Relaxed point defects in Zn2Ti3O8 (P4332)

Each is one defect in a periodic cell, named by the atoms that it adds and removes. Nearby atoms may have rearranged, and its site needn't be the most stable one. Unless it was free, the lattice is the bulk crystal's, which may come from another functional.

One interstitial Ni atom (NiO64Ti24Zn16, charge +1, atomic moments summing to 1.1 μB), loosely relaxed in r2SCAN:
105
Lattice="8.3751 8.3751 0 8.3751 0 -8.3751 0 8.3751 -8.3751" pbc="T T T"
Zn 14.604 14.703 -14.713
Zn 10.474 10.538 -14.589
Ti 7.42 9.419 -13.709
O 13.474 13.456 -13.725
Ti 13.668 11.612 -13.561
O 7.206 7.459 -13.472
O 9.269 9.543 -13.456
O 11.669 11.642 -13.478
Ti 11.513 13.728 -13.513
Zn 8.429 12.505 -12.532
O 11.394 13.459 -11.66
Ti 7.324 7.221 -11.623
O 7.464 9.28 -11.646
O 11.368 9.574 -11.632
O 13.48 11.404 -11.647
Ti 9.514 9.303 -11.515
O 7.448 5.374 -11.389
O 5.37 7.44 -11.381
O 9.287 7.468 -11.397
O 9.553 11.396 -11.359
Ti 11.61 11.517 -11.416
Zn 6.324 10.4 -10.521
Zn 14.711 10.413 -10.502
Zn 10.416 6.226 -10.418
Zn 10.416 14.608 -10.423
O 7.189 7.193 -9.563
O 9.302 9.577 -9.554
O 7.467 3.287 -9.547
Ti 5.133 7.326 -9.54
Ti 13.491 7.329 -9.517
O 11.39 11.627 -9.545
Ti 7.229 13.545 -9.47
Ti 7.233 5.135 -9.429
O 7.428 11.63 -9.431
Ti 9.425 3.05 -9.326
O 9.285 5.1 -9.287
O 5.384 5.373 -9.312
O 3.288 7.197 -9.287
O 11.653 7.212 -9.287
O 5.336 9.281 -9.276
O 13.731 9.278 -9.277
Ti 9.484 11.416 -9.349
O 9.28 13.468 -9.284
Zn 8.313 8.322 -8.431
Zn 4.174 4.242 -8.322
Zn 12.514 4.239 -8.31
O 9.53 3.285 -7.478
O 7.476 5.349 -7.47
O 1.152 7.224 -7.472
O 13.47 7.461 -7.468
O 9.559 7.199 -7.447
O 5.122 7.465 -7.446
Ti 5.131 9.455 -7.429
Ti 13.607 9.523 -7.424
O 9.398 11.609 -7.442
O 7.444 13.592 -7.431
Ti 3.053 7.42 -7.33
Ti 11.407 7.436 -7.328
Ni 7.329 11.514 -7.323
O 7.185 0.936 -7.181
O 5.121 2.992 -7.189
Ti 9.319 5.236 -7.233
O 3 5.345 -7.212
O 11.38 5.374 -7.186
O 3.241 9.318 -7.182
O 11.646 9.283 -7.209
O 7.234 9.445 -7.212
O 5.25 11.398 -7.224
Ti 9.388 13.714 -7.23
Zn 6.228 6.297 -6.335
Zn 10.517 10.526 -6.226
O 5.37 1.184 -5.372
O 1.186 5.133 -5.384
O 9.565 5.112 -5.379
O 3.272 7.18 -5.37
O 11.632 7.19 -5.369
O 5.375 9.562 -5.371
O 5.095 5.084 -5.348
Ti 7.425 9.358 -5.306
Ti 5.332 3.236 -5.229
O 7.213 11.414 -5.231
O 7.181 3.001 -5.111
O 3.274 3.278 -5.097
Ti 3.143 5.335 -5.121
O 7.217 7.454 -5.108
O 9.266 9.536 -5.101
Zn 4.245 0.056 -4.243
Zn 4.234 8.427 -4.233
Zn 0.068 4.144 -4.14
O 3.001 1.182 -3.26
O 5.093 3.022 -3.27
O 3.028 5.099 -3.28
O 7.447 9.29 -3.297
Ti 7.326 7.231 -3.236
Ti 9.542 9.329 -3.141
O 1.188 3.004 -3.012
Ti 3.246 3.146 -3.033
O 7.438 5.362 -3.01
O 5.383 7.448 -2.995
O 9.269 7.476 -3.023
O 0.927 1.2 -1.201
O 3.01 3.265 -1.185
O 7.201 7.175 -1.179
O 5.385 5.368 -0.93
Zn 8.308 8.367 -0.069

One interstitial Ni atom (NiO64Ti24Zn16, charge +3, atomic moments summing to 1 μB), relaxed in r2SCAN:
105
Lattice="8.3751 8.3751 0 8.3751 0 -8.3751 0 8.3751 -8.3751" pbc="T T T"
Zn 14.597 14.69 -14.707
Zn 10.46 10.545 -14.599
Ti 7.425 9.413 -13.713
O 13.462 13.465 -13.71
Ti 13.62 11.633 -13.561
O 7.208 7.451 -13.476
O 9.28 9.542 -13.457
O 11.672 11.636 -13.487
Ti 11.493 13.759 -13.511
Zn 8.447 12.49 -12.548
O 13.501 11.412 -11.669
O 11.387 13.448 -11.656
Ti 7.325 7.218 -11.629
O 7.476 9.283 -11.639
O 11.379 9.588 -11.645
Ti 9.52 9.29 -11.523
O 7.443 5.37 -11.391
O 5.366 7.442 -11.376
O 9.288 7.463 -11.404
Ti 11.622 11.516 -11.416
O 9.549 11.402 -11.332
Zn 6.334 10.401 -10.506
Zn 14.711 10.411 -10.486
Zn 10.407 6.225 -10.41
Zn 10.41 14.605 -10.416
O 7.179 7.209 -9.557
O 9.334 9.573 -9.555
O 7.458 3.291 -9.543
Ti 5.134 7.325 -9.547
Ti 13.482 7.332 -9.512
O 11.414 11.613 -9.536
Ti 7.216 13.548 -9.505
Ti 7.231 5.135 -9.428
Ti 9.538 11.398 -9.352
Ti 9.413 3.049 -9.319
O 9.275 5.1 -9.282
O 5.377 5.39 -9.302
O 3.275 7.2 -9.254
O 11.654 7.213 -9.29
O 5.321 9.293 -9.271
O 13.744 9.265 -9.278
O 7.405 11.591 -9.273
O 9.263 13.447 -9.275
Zn 8.318 8.345 -8.442
Zn 4.196 4.243 -8.308
Zn 12.488 4.264 -8.329
O 9.523 3.291 -7.476
O 7.465 5.358 -7.47
O 13.478 7.447 -7.475
O 1.151 7.169 -7.433
O 9.548 7.215 -7.445
O 5.105 7.517 -7.441
Ti 5.11 9.501 -7.446
Ti 13.617 9.522 -7.422
O 9.42 11.604 -7.43
O 7.416 13.434 -7.391
Ti 3.029 7.431 -7.328
Ti 11.398 7.443 -7.333
O 7.252 9.6 -7.253
Ni 7.327 11.517 -7.329
O 7.198 0.925 -7.18
O 5.129 2.99 -7.182
Ti 9.305 5.248 -7.233
O 2.982 5.353 -7.212
O 11.373 5.387 -7.179
O 3.235 9.31 -7.231
O 11.66 9.284 -7.212
O 5.232 11.417 -7.238
Ti 9.413 13.649 -7.215
Zn 6.205 6.299 -6.352
Zn 10.542 10.512 -6.208
O 5.381 1.186 -5.372
O 1.192 5.128 -5.383
O 9.561 5.123 -5.376
O 3.268 7.186 -5.397
O 11.62 7.206 -5.365
O 5.387 9.573 -5.399
O 7.231 11.451 -5.387
O 5.092 5.091 -5.348
Ti 7.437 9.352 -5.283
Ti 5.348 3.235 -5.224
O 7.188 2.996 -5.114
O 3.28 3.288 -5.083
Ti 3.16 5.33 -5.089
O 7.229 7.466 -5.138
O 9.267 9.532 -5.105
Zn 4.252 0.062 -4.245
Zn 0.056 4.138 -4.151
Zn 4.247 8.429 -4.243
O 3.002 1.178 -3.251
O 5.105 3.022 -3.259
O 3.037 5.103 -3.265
Ti 7.326 7.214 -3.257
O 7.433 9.307 -3.33
Ti 9.551 9.332 -3.134
O 1.178 2.995 -3.019
Ti 3.256 3.138 -3.024
O 7.419 5.332 -3.013
O 5.405 7.45 -3
O 9.247 7.471 -3.017
O 0.914 1.192 -1.2
O 2.995 3.26 -1.183
O 7.22 7.135 -1.164
O 5.387 5.36 -0.943
Zn 8.317 8.351 -0.063

One interstitial Ni atom (NiO64Ti24Zn16, charge +4), relaxed in HSE06:
105
Lattice="8.3751 8.3751 0 8.3751 0 -8.3751 0 8.3751 -8.3751" pbc="T T T"
Zn 14.579 14.693 -14.685
Zn 10.455 10.529 -14.606
Ti 7.406 9.418 -13.704
O 13.464 13.434 -13.704
O 7.197 7.46 -13.455
O 9.252 9.558 -13.451
O 11.707 11.616 -13.505
Ti 13.63 11.63 -13.525
Ti 11.495 13.74 -13.526
Zn 8.423 12.505 -12.574
O 11.351 9.612 -11.662
O 13.488 11.419 -11.66
O 11.371 13.421 -11.678
Ti 7.327 7.223 -11.624
O 7.473 9.287 -11.635
Ti 9.501 9.292 -11.536
O 7.455 5.391 -11.385
O 5.369 7.443 -11.356
O 9.285 7.487 -11.402
Ti 11.616 11.515 -11.413
O 9.525 11.417 -11.325
Zn 6.307 10.394 -10.507
Zn 14.713 10.419 -10.457
Zn 10.417 6.23 -10.419
Zn 10.413 14.602 -10.415
O 7.181 7.208 -9.559
Ti 5.151 7.309 -9.551
O 9.323 9.598 -9.569
O 7.476 3.315 -9.547
Ti 13.477 7.349 -9.505
O 11.37 11.614 -9.541
Ti 7.212 13.589 -9.507
Ti 7.249 5.141 -9.427
Ti 9.507 11.402 -9.402
Ti 9.425 3.062 -9.328
O 9.284 5.099 -9.285
O 5.403 5.394 -9.286
O 11.673 7.212 -9.286
O 13.745 9.262 -9.254
O 9.253 13.442 -9.254
O 3.302 7.182 -9.233
O 5.331 9.277 -9.246
O 7.384 11.598 -9.221
Zn 8.347 8.337 -8.452
Zn 16.69 8.387 -8.426
Zn 4.199 4.238 -8.317
Zn 12.524 4.264 -8.347
O 9.545 3.29 -7.502
O 7.501 5.36 -7.477
O 9.577 7.198 -7.455
O 13.473 7.447 -7.475
O 1.166 7.184 -7.427
O 5.129 7.52 -7.428
Ti 5.148 9.443 -7.442
Ti 13.603 9.516 -7.408
O 9.219 11.573 -7.411
O 7.407 13.408 -7.388
Ti 3.037 7.432 -7.329
Ti 11.41 7.435 -7.328
O 5.435 11.437 -7.27
Ni 7.327 11.515 -7.327
O 7.178 0.923 -7.155
O 5.108 2.966 -7.179
Ti 9.327 5.24 -7.249
O 2.947 5.338 -7.228
O 11.395 5.371 -7.182
O 3.284 9.303 -7.23
O 11.645 9.267 -7.201
O 7.27 9.623 -7.247
Ti 9.401 13.696 -7.215
Zn 6.23 6.269 -6.339
Zn 10.504 10.497 -6.206
O 5.37 1.184 -5.372
O 1.191 5.137 -5.411
O 5.074 5.065 -5.371
O 9.581 5.097 -5.404
O 3.285 7.165 -5.424
O 11.632 7.169 -5.371
O 5.401 9.59 -5.402
O 7.246 11.459 -5.435
Ti 7.441 9.337 -5.255
Ti 5.326 3.22 -5.229
O 7.153 2.992 -5.109
O 3.259 3.287 -5.099
Ti 3.159 5.317 -5.106
O 7.229 7.473 -5.115
O 9.245 9.519 -5.089
Zn 4.239 0.052 -4.239
Zn 4.241 8.43 -4.242
Zn 0.075 4.161 -4.149
O 2.981 1.183 -3.256
O 5.077 3.014 -3.272
O 3.025 5.099 -3.301
O 7.426 9.317 -3.333
Ti 7.328 7.225 -3.243
Ti 9.552 9.341 -3.121
O 1.182 2.995 -3.021
Ti 3.245 3.142 -3.034
O 7.424 5.354 -2.997
O 5.422 7.472 -2.978
O 9.231 7.491 -2.996
O 0.909 1.216 -1.207
O 3.008 3.271 -1.203
O 7.227 7.137 -1.151
O 5.408 5.379 -0.952

One interstitial Ni atom (NiO64Ti24Zn16, charge +3, atomic moments summing to 1 μB), loosely relaxed in HSE06:
105
Lattice="8.3751 8.3751 0 8.3751 0 -8.3751 0 8.3751 -8.3751" pbc="T T T"
Zn 14.602 14.685 -14.694
Zn 10.448 10.529 -14.611
Ti 7.408 9.415 -13.7
O 13.455 13.434 -13.722
Ti 13.607 11.621 -13.566
O 11.669 11.627 -13.496
Ti 11.492 13.743 -13.524
O 7.199 7.458 -13.446
O 9.25 9.553 -13.45
Zn 8.436 12.501 -12.554
O 11.353 9.597 -11.657
O 13.475 11.404 -11.682
O 11.377 13.44 -11.681
Ti 7.324 7.232 -11.611
O 7.473 9.287 -11.636
Ti 9.506 9.306 -11.524
O 7.452 5.398 -11.384
O 5.37 7.452 -11.35
O 9.283 7.493 -11.395
Ti 11.609 11.516 -11.434
O 9.547 11.409 -11.332
Zn 6.322 10.404 -10.499
Zn 14.7 10.421 -10.477
Zn 10.414 6.233 -10.418
Zn 10.415 14.612 -10.422
O 7.462 3.32 -9.553
O 7.183 7.212 -9.552
O 9.324 9.601 -9.561
O 11.402 11.623 -9.566
Ti 5.151 7.322 -9.537
Ti 13.498 7.333 -9.499
Ti 7.225 13.56 -9.499
Ti 7.245 5.15 -9.428
Ti 9.537 11.407 -9.361
Ti 9.41 3.063 -9.334
O 9.278 5.104 -9.285
O 5.403 5.397 -9.288
O 11.685 7.204 -9.286
O 7.404 11.603 -9.254
O 9.262 13.447 -9.274
O 3.302 7.189 -9.247
O 5.331 9.286 -9.24
O 13.756 9.258 -9.249
Zn 8.333 8.349 -8.437
Zn 4.205 4.231 -8.318
Zn 12.489 4.259 -8.342
O 9.532 3.294 -7.504
O 7.492 5.368 -7.475
O 9.577 7.207 -7.455
O 13.483 7.444 -7.472
O 1.177 7.157 -7.442
O 5.107 7.517 -7.438
Ti 5.115 9.492 -7.434
Ti 13.619 9.51 -7.405
O 9.422 11.607 -7.448
O 7.432 13.425 -7.39
Ti 3.041 7.412 -7.328
Ti 11.412 7.428 -7.334
Ni 7.327 11.52 -7.322
O 7.193 0.914 -7.154
O 5.119 2.965 -7.176
Ti 9.319 5.247 -7.248
O 2.984 5.347 -7.217
O 11.376 5.382 -7.181
O 3.25 9.279 -7.225
O 11.668 9.255 -7.205
O 7.254 9.611 -7.243
O 5.229 11.402 -7.236
Ti 9.428 13.647 -7.223
Zn 6.216 6.294 -6.343
Zn 10.54 10.5 -6.215
O 5.375 1.183 -5.367
O 1.2 5.116 -5.41
O 5.088 5.065 -5.36
O 9.568 5.109 -5.403
O 3.281 7.161 -5.407
O 11.629 7.175 -5.371
O 5.388 9.572 -5.399
O 7.219 11.455 -5.399
Ti 7.427 9.357 -5.276
Ti 5.335 3.219 -5.224
O 7.162 2.993 -5.101
O 3.278 3.286 -5.089
Ti 3.163 5.318 -5.102
O 7.222 7.48 -5.109
O 9.237 9.544 -5.102
Zn 4.24 0.052 -4.236
Zn 0.052 4.152 -4.154
Zn 4.239 8.423 -4.234
O 2.971 1.184 -3.262
O 5.077 3.012 -3.265
O 3.029 5.099 -3.295
O 7.425 9.313 -3.332
Ti 7.326 7.23 -3.24
Ti 9.534 9.348 -3.135
O 1.174 2.998 -3.022
Ti 3.242 3.138 -3.04
O 7.428 5.36 -2.997
O 5.416 7.462 -2.974
O 9.236 7.497 -3.007
O 0.899 1.219 -1.209
O 2.986 3.269 -1.213
O 7.228 7.134 -1.158
O 5.416 5.365 -0.929
Zn 8.328 8.361 -0.052

One interstitial Ni atom (NiO64Ti24Zn16, charge +2, atomic moments summing to 2 μB), loosely relaxed in HSE06:
105
Lattice="8.3751 8.3751 0 8.3751 0 -8.3751 0 8.3751 -8.3751" pbc="T T T"
Zn 14.603 14.707 -14.7
Zn 10.482 10.521 -14.606
Ti 7.41 9.422 -13.703
O 13.47 13.431 -13.729
O 9.25 9.554 -13.457
O 11.675 11.631 -13.483
Ti 13.657 11.612 -13.548
Ti 11.508 13.72 -13.526
O 7.197 7.469 -13.442
Zn 8.426 12.511 -12.548
O 13.46 11.401 -11.654
O 11.385 13.447 -11.683
Ti 7.325 7.232 -11.609
O 7.47 9.283 -11.646
O 11.348 9.586 -11.649
Ti 9.506 9.315 -11.522
O 7.455 5.4 -11.376
O 5.37 7.452 -11.351
O 9.281 7.496 -11.392
O 9.549 11.402 -11.356
Ti 11.602 11.516 -11.428
Zn 6.323 10.416 -10.52
Zn 14.707 10.418 -10.484
Zn 10.416 6.231 -10.419
Zn 10.424 14.613 -10.425
O 7.47 3.314 -9.55
O 7.186 7.2 -9.557
O 9.3 9.601 -9.562
O 11.377 11.633 -9.569
Ti 5.151 7.32 -9.533
Ti 13.5 7.335 -9.508
Ti 7.23 13.561 -9.484
Ti 7.242 5.146 -9.424
Ti 9.485 11.419 -9.374
O 7.429 11.648 -9.405
Ti 9.422 3.057 -9.331
O 9.282 5.097 -9.284
O 5.402 5.388 -9.29
O 3.308 7.196 -9.258
O 11.681 7.202 -9.284
O 13.741 9.268 -9.252
O 9.276 13.466 -9.278
O 5.355 9.282 -9.243
Zn 8.331 8.326 -8.427
Zn 4.172 4.239 -8.323
Zn 12.511 4.241 -8.332
O 9.546 3.285 -7.5
O 7.499 5.363 -7.473
O 9.586 7.188 -7.455
O 13.472 7.459 -7.472
O 9.403 11.618 -7.46
O 1.192 7.191 -7.443
O 5.106 7.49 -7.444
Ti 5.172 9.471 -7.424
Ti 13.608 9.514 -7.411
O 7.458 13.593 -7.432
Ti 3.05 7.417 -7.328
Ti 11.418 7.423 -7.329
Ni 7.327 11.517 -7.328
O 7.184 0.921 -7.158
O 5.107 2.97 -7.184
Ti 9.331 5.237 -7.244
O 2.979 5.36 -7.213
O 11.385 5.371 -7.186
O 3.278 9.274 -7.213
O 11.655 9.255 -7.202
O 7.225 9.442 -7.197
O 5.252 11.386 -7.225
Ti 9.375 13.673 -7.232
Zn 6.229 6.296 -6.334
Zn 10.517 10.512 -6.23
O 5.37 1.185 -5.372
O 1.185 5.114 -5.413
O 5.08 5.065 -5.366
O 9.575 5.102 -5.404
O 3.273 7.16 -5.398
O 11.64 7.162 -5.373
O 5.377 9.567 -5.379
Ti 7.423 9.36 -5.282
O 7.196 11.415 -5.253
Ti 5.324 3.224 -5.233
O 7.156 2.998 -5.106
O 3.269 3.283 -5.099
Ti 3.146 5.318 -5.126
O 7.21 7.467 -5.086
O 9.241 9.542 -5.096
Zn 4.236 0.051 -4.238
Zn 4.231 8.42 -4.232
Zn 0.051 4.145 -4.138
O 2.973 1.186 -3.266
O 5.067 3.014 -3.28
O 3.015 5.097 -3.307
O 7.441 9.295 -3.302
Ti 7.327 7.239 -3.227
Ti 9.53 9.339 -3.135
O 1.183 2.999 -3.011
Ti 3.234 3.141 -3.046
O 7.442 5.382 -3.003
O 5.396 7.458 -2.974
O 9.257 7.496 -3.01
O 0.913 1.217 -1.201
O 2.999 3.271 -1.214
O 7.213 7.168 -1.174
O 5.411 5.373 -0.928
Zn 8.322 8.361 -0.052

One interstitial Ni atom (NiO64Ti24Zn16, charge +1, atomic moments summing to 1.1 μB), loosely relaxed in HSE06:
105
Lattice="8.3751 8.3751 0 8.3751 0 -8.3751 0 8.3751 -8.3751" pbc="T T T"
Zn 14.621 14.693 -14.712
Zn 10.464 10.535 -14.599
Ti 7.405 9.421 -13.7
O 13.468 13.441 -13.726
Ti 13.66 11.614 -13.564
O 7.202 7.47 -13.453
O 9.242 9.559 -13.452
O 11.673 11.643 -13.481
Ti 11.512 13.718 -13.524
Zn 8.421 12.511 -12.542
O 13.46 11.401 -11.655
O 11.384 13.451 -11.685
Ti 7.33 7.231 -11.617
O 7.465 9.284 -11.644
O 11.347 9.589 -11.647
Ti 9.504 9.319 -11.518
O 7.461 5.4 -11.38
O 5.389 7.45 -11.357
O 9.291 7.498 -11.397
O 9.551 11.401 -11.36
Ti 11.603 11.518 -11.431
Zn 6.318 10.41 -10.507
Zn 14.707 10.422 -10.49
Zn 10.424 6.232 -10.429
Zn 10.413 14.609 -10.429
O 7.475 3.316 -9.555
O 7.199 7.196 -9.571
O 9.299 9.597 -9.569
O 11.38 11.628 -9.57
Ti 5.137 7.336 -9.528
Ti 13.501 7.33 -9.508
Ti 7.229 13.556 -9.47
Ti 7.246 5.151 -9.427
Ti 9.487 11.421 -9.352
O 7.428 11.646 -9.419
Ti 9.422 3.062 -9.332
O 9.292 5.102 -9.288
O 5.414 5.384 -9.29
O 3.322 7.174 -9.308
O 11.679 7.204 -9.283
O 5.327 9.282 -9.26
O 13.742 9.27 -9.252
O 9.273 13.458 -9.286
Zn 8.321 8.334 -8.424
Zn 16.685 8.376 -8.432
Zn 4.181 4.235 -8.329
Zn 12.526 4.221 -8.319
O 9.531 3.293 -7.5
O 7.504 5.361 -7.474
O 1.108 7.173 -7.486
O 9.587 7.191 -7.458
O 13.474 7.457 -7.469
O 9.393 11.596 -7.468
O 5.169 7.499 -7.442
Ti 5.113 9.441 -7.423
Ti 13.607 9.513 -7.412
O 7.451 13.575 -7.446
Ti 3.075 7.396 -7.329
Ti 11.418 7.424 -7.329
Ni 7.327 11.516 -7.328
O 7.176 0.936 -7.157
O 5.108 2.965 -7.183
Ti 9.331 5.236 -7.245
O 2.969 5.298 -7.213
O 11.387 5.369 -7.189
O 11.652 9.256 -7.199
O 3.296 9.361 -7.167
O 7.248 9.451 -7.189
O 5.269 11.391 -7.211
Ti 9.399 13.731 -7.234
Zn 6.234 6.286 -6.326
Zn 10.509 10.522 -6.233
O 5.365 1.176 -5.369
O 1.184 5.14 -5.397
O 5.083 5.054 -5.367
O 9.574 5.1 -5.404
O 11.638 7.165 -5.374
O 5.385 9.569 -5.372
O 3.296 7.146 -5.349
Ti 7.422 9.357 -5.305
Ti 5.316 3.222 -5.229
O 7.196 11.414 -5.239
O 7.151 2.994 -5.101
O 3.272 3.268 -5.087
Ti 3.131 5.332 -5.133
O 7.215 7.463 -5.087
O 9.246 9.543 -5.088
Zn 4.236 0.044 -4.228
Zn 4.234 8.43 -4.227
Zn 0.057 4.148 -4.15
O 2.97 1.179 -3.262
O 5.067 3.007 -3.276
O 3.016 5.08 -3.302
O 7.442 9.293 -3.296
Ti 7.325 7.241 -3.225
Ti 9.524 9.338 -3.139
O 1.184 3.002 -3.012
Ti 3.236 3.14 -3.041
O 7.442 5.384 -3.003
O 5.393 7.46 -2.971
O 9.254 7.496 -3.01
O 0.909 1.225 -1.205
O 2.998 3.267 -1.205
O 7.201 7.171 -1.176
O 5.402 5.374 -0.932

One interstitial Ni atom (NiO64Ti24Zn16), relaxed in HSE06:
105
Lattice="8.3751 8.3751 0 8.3751 0 -8.3751 0 8.3751 -8.3751" pbc="T T T"
Zn 14.566 14.759 -14.66
Zn 10.515 10.523 -14.615
Ti 7.429 9.434 -13.703
O 13.471 13.446 -13.731
Ti 13.699 11.615 -13.59
O 9.262 9.556 -13.476
O 11.671 11.655 -13.495
Ti 11.517 13.7 -13.528
O 7.206 7.488 -13.436
Zn 8.422 12.521 -12.523
O 7.48 9.285 -11.663
O 11.361 9.573 -11.653
O 13.458 11.398 -11.671
O 11.399 13.472 -11.697
Ti 7.341 7.244 -11.608
Ti 9.527 9.332 -11.518
O 7.46 5.406 -11.379
O 9.289 7.496 -11.403
O 9.577 11.386 -11.4
Ti 11.606 11.522 -11.416
O 5.386 7.468 -11.349
Zn 6.283 10.379 -10.574
Zn 14.71 10.426 -10.517
Zn 10.427 6.24 -10.429
Zn 10.438 14.625 -10.44
O 7.43 11.655 -9.654
O 7.476 3.315 -9.555
O 7.202 7.197 -9.564
O 9.303 9.587 -9.586
O 11.394 11.658 -9.604
Ti 5.151 7.329 -9.513
Ti 13.518 7.329 -9.528
Ti 7.245 5.148 -9.428
Ti 9.398 11.438 -9.366
Ti 7.25 13.553 -9.401
Ti 9.427 3.057 -9.337
O 9.291 5.104 -9.292
O 5.411 5.384 -9.294
O 3.32 7.209 -9.284
O 11.683 7.213 -9.291
O 5.357 9.282 -9.259
O 13.744 9.287 -9.263
O 9.307 13.496 -9.308
Zn 8.339 8.338 -8.43
Zn 4.147 4.235 -8.333
Zn 12.527 4.242 -8.339
Ni 7.684 11.885 -7.703
O 9.552 3.288 -7.504
O 7.503 5.366 -7.477
O 1.228 7.208 -7.468
O 9.594 7.19 -7.461
O 5.119 7.483 -7.468
O 13.473 7.475 -7.481
O 9.644 11.617 -7.469
Ti 5.215 9.511 -7.428
Ti 13.621 9.514 -7.43
O 7.468 13.837 -7.43
Ti 3.04 7.419 -7.335
Ti 11.431 7.42 -7.343
Ti 9.364 13.587 -7.252
O 7.19 0.924 -7.164
O 5.111 2.976 -7.191
Ti 9.336 5.24 -7.246
O 3.022 5.388 -7.199
O 11.384 5.375 -7.203
O 11.674 9.248 -7.209
O 3.296 9.272 -7.211
O 7.211 9.355 -7.179
O 5.172 11.368 -7.211
Zn 6.239 6.328 -6.336
Zn 10.57 10.474 -6.194
O 5.375 1.189 -5.377
O 1.21 5.114 -5.401
O 5.1 5.075 -5.369
O 9.572 5.104 -5.413
O 3.277 7.174 -5.386
O 11.658 7.161 -5.388
O 5.382 9.571 -5.383
Ti 7.427 9.403 -5.325
Ti 5.327 3.242 -5.247
O 7.179 11.397 -5.164
O 7.163 3.003 -5.111
O 3.287 3.293 -5.099
Ti 3.141 5.34 -5.146
O 7.208 7.483 -5.084
O 9.259 9.544 -5.096
Zn 4.238 0.05 -4.239
Zn 0.054 4.152 -4.151
Zn 4.246 8.433 -4.246
O 2.974 1.2 -3.283
O 5.059 3.022 -3.3
O 3.027 5.103 -3.31
O 7.468 9.305 -3.295
Ti 7.334 7.229 -3.232
Ti 3.231 3.155 -3.056
Ti 9.513 9.339 -3.143
O 1.188 3.015 -3.01
O 7.468 5.417 -3.021
O 5.384 7.463 -2.986
O 9.284 7.508 -3.024
O 0.918 1.224 -1.197
O 3.003 3.275 -1.219
O 7.198 7.211 -1.202
O 5.399 5.397 -0.93
Zn 8.332 8.334 -0.048
